Relaxed structures: Fm-3m PbF2(110) on P2/c ScNbO4(110)

3 cells of PbF2(110) on 2 of ScNbO4(110), with [1-1-2] along [1-10]; the film is strained by +3.2% and −0.4% in the plane and −1.4% along its normal. The learned potential PET-MAD placed the film on the substrate, for up to three pairs of terminations. DFT then relaxed up to 6 Å on each side of the interface, with the rest of the substrate held and the rest of the film rigid, and the same atoms of each slab alone.

The interface (54 F, 20 Nb, 80 O, 27 Pb and 20 Sc atoms), relaxed in r2SCAN+rVV10:
201
Lattice="-0.0962 7.4417 0 -10.1778 0 0 0 0 50.4" pbc="T T F"
O -6.346 0.839 7.106
O -1.257 0.839 7.106
O -5.863 4.289 7.163
O -0.774 4.289 7.163
Sc -6.095 6.288 7.743
Sc -1.007 6.288 7.743
Nb -6.355 2.581 7.838
Nb -1.267 2.581 7.838
O -8.081 2.981 8.231
O -2.992 2.981 8.231
O -9.42 6.882 8.34
O -4.331 6.882 8.34
O -5.469 2.303 9.479
O -0.38 2.303 9.479
O -7.075 5.982 9.473
O -1.986 5.982 9.473
Sc -8.775 3.164 10.105
Sc -3.687 3.164 10.105
Nb -8.751 6.907 10.055
Nb -3.662 6.907 10.055
O -7.917 1.176 10.305
O -2.828 1.176 10.305
O -9.678 4.988 10.34
O -4.59 4.988 10.34
O -5.284 7.287 11.13
O -0.195 7.287 11.13
O -7.025 3.673 11.179
O -1.936 3.673 11.179
Sc -6.198 1.618 11.398
Sc -1.109 1.618 11.398
Nb -6.206 5.343 11.407
Nb -1.117 5.343 11.407
O -7.813 6.351 11.913
O -2.724 6.351 11.913
O -9.569 2.643 12.034
O -4.48 2.643 12.034
O -5.443 5.283 13.119
O -0.355 5.283 13.119
O -7.155 1.581 13.214
O -2.066 1.581 13.214
Nb -8.761 2.604 13.728
Nb -3.672 2.604 13.728
Sc -8.809 6.321 13.732
Sc -3.72 6.321 13.732
O -9.7 0.673 13.985
O -4.611 0.673 13.985
O -7.988 4.303 13.951
O -2.899 4.303 13.951
O -5.278 2.946 14.822
O -0.19 2.946 14.822
O -7.086 6.758 14.856
O -1.998 6.758 14.856
Nb -6.217 1.015 15.078
Nb -1.128 1.015 15.078
Sc -6.265 4.74 15.075
Sc -1.176 4.74 15.075
O -7.823 2.038 15.593
O -2.734 2.038 15.593
O -9.631 5.778 15.688
O -4.542 5.778 15.688
O -5.443 0.959 16.791
O -0.354 0.959 16.791
O -7.251 4.699 16.886
O -2.163 4.699 16.886
Sc -8.809 1.997 17.404
Sc -3.72 1.997 17.404
Nb -8.857 5.722 17.4
Nb -3.769 5.722 17.4
O -8.084 7.421 17.623
O -2.995 7.421 17.623
O -9.796 3.791 17.657
O -4.707 3.791 17.657
O -7.086 2.433 18.527
O -1.998 2.433 18.527
O -5.375 6.064 18.493
O -0.286 6.064 18.493
Sc -6.265 0.416 18.747
Sc -1.176 0.416 18.747
Nb -6.313 4.132 18.75
Nb -1.224 4.132 18.75
O -7.919 5.156 19.264
O -2.83 5.156 19.264
O -9.631 1.454 19.359
O -4.542 1.454 19.359
O -7.267 0.372 20.544
O -2.171 0.364 20.549
O -5.515 4.082 20.456
O -0.44 4.086 20.465
Nb -8.855 1.393 21.075
Nb -3.791 1.397 21.077
Sc -8.887 5.102 21.079
Sc -3.804 5.114 21.074
O -8.076 3.087 21.292
O -2.981 3.076 21.305
O -4.808 6.881 21.336
O -9.886 6.879 21.351
O -5.407 1.737 22.124
O -0.3 1.739 22.151
O -7.183 5.528 22.187
O -2.097 5.523 22.206
Sc -6.34 3.545 22.377
Sc -1.243 3.545 22.41
Nb -6.423 7.243 22.44
Nb -1.341 7.24 22.378
O -7.953 0.794 22.945
O -2.892 0.778 22.922
O -9.677 4.501 23.089
O -4.589 4.489 23.059
O -5.694 7.234 24.125
O -0.767 7.293 24.145
O -2.147 3.433 24.253
O -7.09 3.592 24.255
Sc -3.816 0.448 24.664
Sc -9.044 0.454 24.677
Nb -3.829 4.127 24.719
Nb -8.735 4.394 24.717
O -4.519 2.345 25.018
O -8.25 6.136 25.009
O -9.237 2.434 25.13
O -3.346 5.952 25.226
F -0.242 4.68 25.93
F -5.339 4.432 26.178
Pb -6.486 2.382 26.256
Pb -0.968 2.448 26.296
F -3.076 0.748 26.56
F -9.707 0.266 26.656
F -2.912 3.886 26.762
F -7.963 4.113 26.835
Pb -2.128 6.112 27.113
F -5.844 2.97 28.703
Pb -6.729 5.32 28.704
F -0.807 3.103 28.805
F -3.819 5.473 28.762
F -7.427 0.411 28.894
Pb -3.254 2.807 29.011
Pb -9.777 0.348 29.077
F -9.083 5.585 29.114
F -2.233 0.585 29.176
F -7.406 4.137 30.727
Pb -6.596 1.617 30.85
F -5.866 6.58 30.842
Pb -10.025 4.133 30.863
F -2.463 4.053 30.894
Pb -3.323 6.593 30.893
F -4.112 1.584 30.97
F -9.107 1.685 30.989
F -0.732 6.487 30.96
Pb -9.993 0.38 32.979
F -7.446 0.362 32.979
F -2.364 0.402 32.978
F -0.693 2.843 32.979
F -5.788 2.883 32.978
Pb -3.24 2.861 32.979
Pb -6.665 5.341 32.979
F -4.117 5.324 32.979
F -9.213 5.363 32.978
F -9.165 1.643 35.032
Pb -6.617 1.62 35.033
F -4.069 1.603 35.033
Pb -10.041 4.101 35.033
F -7.494 4.083 35.033
F -2.412 4.123 35.032
F -5.837 6.604 35.032
Pb -3.288 6.581 35.033
F -0.741 6.564 35.033
Pb -9.993 0.38 37.086
F -7.446 0.362 37.087
F -2.364 0.402 37.086
F -0.693 2.843 37.087
F -5.788 2.883 37.086
Pb -3.24 2.861 37.086
Pb -6.665 5.341 37.086
F -4.117 5.324 37.087
F -9.213 5.363 37.086
Pb -6.62 1.62 39.108
F -4.068 1.582 39.126
F -9.162 1.662 39.126
Pb -10.045 4.101 39.108
F -7.493 4.062 39.126
F -2.409 4.143 39.126
F -0.739 6.543 39.126
F -5.834 6.623 39.126
Pb -3.292 6.581 39.108
F -2.4 0.335 41.301
Pb -9.993 0.381 41.333
F -7.405 0.433 41.301
F -5.824 2.815 41.301
Pb -3.24 2.862 41.333
F -0.652 2.913 41.301
F -9.249 5.296 41.301
Pb -6.664 5.342 41.333
F -4.077 5.394 41.301
F -4.111 1.521 43.113
F -9.119 1.723 43.119
F -7.536 4.002 43.113
F -2.366 4.204 43.119
F -0.783 6.482 43.113
F -5.79 6.684 43.119
Pb -6.624 1.631 43.169
Pb -10.049 4.111 43.169
Pb -3.296 6.592 43.169

The strained slab of Fm-3m PbF2(110) alone (54 F and 27 Pb atoms), relaxed in r2SCAN+rVV10:
81
Lattice="-0.0962 7.4417 0 -10.1778 0 0 0 0 30.24" pbc="T T F"
Pb -6.676 1.554 7.019
Pb -10.104 4.025 7.012
Pb -3.353 6.507 7.023
F -4.149 1.422 7.078
F -9.156 1.631 7.077
F -7.581 3.904 7.067
F -2.409 4.107 7.07
F -0.819 6.383 7.073
F -5.831 6.603 7.071
Pb -10.037 0.293 8.85
Pb -3.287 2.778 8.849
Pb -6.71 5.255 8.836
F -7.459 0.344 8.861
F -2.44 0.262 8.866
F -5.868 2.73 8.872
F -0.697 2.821 8.863
F -9.295 5.211 8.857
F -4.127 5.298 8.873
F -4.113 1.496 11.038
F -9.198 1.579 11.046
F -7.526 3.971 11.044
F -2.447 4.062 11.044
F -5.871 6.529 11.043
F -0.779 6.451 11.044
Pb -6.656 1.529 11.057
Pb -10.077 4.017 11.057
Pb -3.324 6.503 11.059
Pb -10.029 0.291 13.064
F -7.481 0.274 13.064
F -2.399 0.313 13.063
F -5.824 2.794 13.063
Pb -3.276 2.772 13.064
F -0.728 2.754 13.064
F -4.153 5.235 13.064
F -9.249 5.274 13.063
Pb -6.7 5.252 13.064
Pb -6.652 1.531 15.118
F -4.105 1.514 15.118
F -9.201 1.554 15.117
Pb -10.077 4.012 15.118
F -7.53 3.994 15.118
F -2.447 4.034 15.117
F -5.872 6.515 15.117
Pb -3.324 6.493 15.118
F -0.776 6.475 15.118
Pb -10.029 0.291 17.172
F -7.481 0.274 17.172
F -2.399 0.313 17.171
F -5.824 2.794 17.171
Pb -3.276 2.772 17.172
F -0.728 2.754 17.172
F -4.153 5.235 17.172
F -9.249 5.274 17.171
Pb -6.7 5.252 17.172
Pb -6.656 1.531 19.193
F -4.103 1.493 19.211
F -9.198 1.573 19.211
Pb -10.081 4.012 19.193
F -7.528 3.973 19.211
F -2.445 4.054 19.211
F -5.869 6.535 19.211
Pb -3.328 6.493 19.193
F -0.775 6.454 19.211
F -2.435 0.246 21.386
Pb -10.028 0.292 21.418
F -7.441 0.344 21.386
F -5.86 2.726 21.386
Pb -3.275 2.773 21.418
F -0.688 2.824 21.386
F -9.285 5.207 21.386
Pb -6.7 5.253 21.418
F -4.112 5.305 21.386
F -4.147 1.433 23.198
F -9.154 1.634 23.204
F -7.572 3.913 23.198
F -2.401 4.115 23.204
F -0.819 6.394 23.198
F -5.826 6.595 23.204
Pb -6.66 1.542 23.254
Pb -10.084 4.022 23.254
Pb -3.331 6.503 23.254
